Relaxed surfaces of MoTaO4 (I41md)

Miller indices refer to the conventional cell with roughly a = 6.7 Å, c = 6.3 Å. A slab's termination, or an adsorbate's site, needn't be the most stable one. Unless it was free, the lattice is the bulk crystal's, which may come from another functional.

A (100) slab (8 Mo, 32 O and 8 Ta atoms), relaxed in r2SCAN:
48
Lattice="6.2274 0 0 0 6.76 0 0 0 27.7305" pbc="T T F"
O 4.62 0 7.315
O 1.631 0 7.499
Ta 3.211 0 8.47
O 6.08 2.108 8.636
O 6.08 4.652 8.636
Mo 6.196 0 8.662
O 3.212 2.094 8.657
O 3.212 4.666 8.657
Mo 1.525 3.38 8.863
Ta 4.681 3.38 9.049
O 4.524 0 10.01
O 1.573 0 10.098
O 1.405 3.38 10.853
O 4.728 3.38 10.905
Ta 1.587 0 11.977
Mo 4.655 0 12.037
O 3.001 1.319 12.148
O 3.001 5.442 12.148
O 0.073 1.362 12.172
Mo 3.075 3.38 12.218
O 0.073 5.398 12.172
Ta 0.074 3.38 12.36
O 4.735 3.38 13.514
O 1.489 3.38 13.592
O 4.603 0 14.138
O 1.621 0 14.217
Ta 3.188 0 15.37
Mo 6.189 0 15.512
O 3.187 2.018 15.559
O 6.115 2.061 15.582
O 3.187 4.742 15.559
O 6.115 4.699 15.582
Mo 1.542 3.38 15.693
Ta 4.701 3.38 15.754
O 1.614 0 16.826
O 4.519 0 16.878
O 4.687 3.38 17.633
O 1.411 3.38 17.721
Ta 1.567 0 18.681
Mo 4.638 0 18.867
O 0.098 1.286 19.074
O 2.966 1.272 19.095
Mo 3.083 3.38 19.068
O 0.098 5.474 19.074
O 2.966 5.488 19.095
Ta 0.097 3.38 19.261
O 4.745 3.38 20.231
O 1.506 3.38 20.415

A (110) slab (6 Mo, 24 O and 6 Ta atoms), relaxed in r2SCAN:
36
Lattice="5.7047 0 0 -2.3058 5.218 0 0 0 28.7526" pbc="T T F"
O 4.369 0.939 7.39
O 0.091 3.525 7.366
Ta -0.987 2.427 8.426
Mo 0.544 5.209 8.416
O 2.924 2.011 9.181
O -1.174 4.357 9.383
O 0.112 1.731 9.811
O 1.802 4.616 9.858
Mo 1.758 2.647 10.745
Ta 3.443 5.096 10.807
O 1.648 0.748 11.704
O 3.416 3.45 11.756
O 4.506 0.716 12.246
O 0.562 3.479 12.236
Mo -1.104 2.592 13.209
Ta 0.575 5.17 13.16
O 2.897 1.747 14.147
O -0.99 4.516 14.089
O 1.744 4.355 14.605
O 0.163 1.907 14.663
Mo -2.257 5.2 15.543
Ta 1.727 2.561 15.593
O 1.715 0.87 16.517
O 3.353 3.325 16.506
O 4.569 0.84 16.996
O 0.495 3.357 17.048
Ta 4.596 2.486 17.946
Mo 2.91 0.037 18.007
O 2.954 2.006 18.894
O -1.041 4.339 18.941
O -0.021 1.748 19.369
O 1.771 4.62 19.571
Mo 1.697 2.6 20.336
Ta -2.14 5.036 20.326
O 1.245 0.915 21.386
O 3.216 3.547 21.362
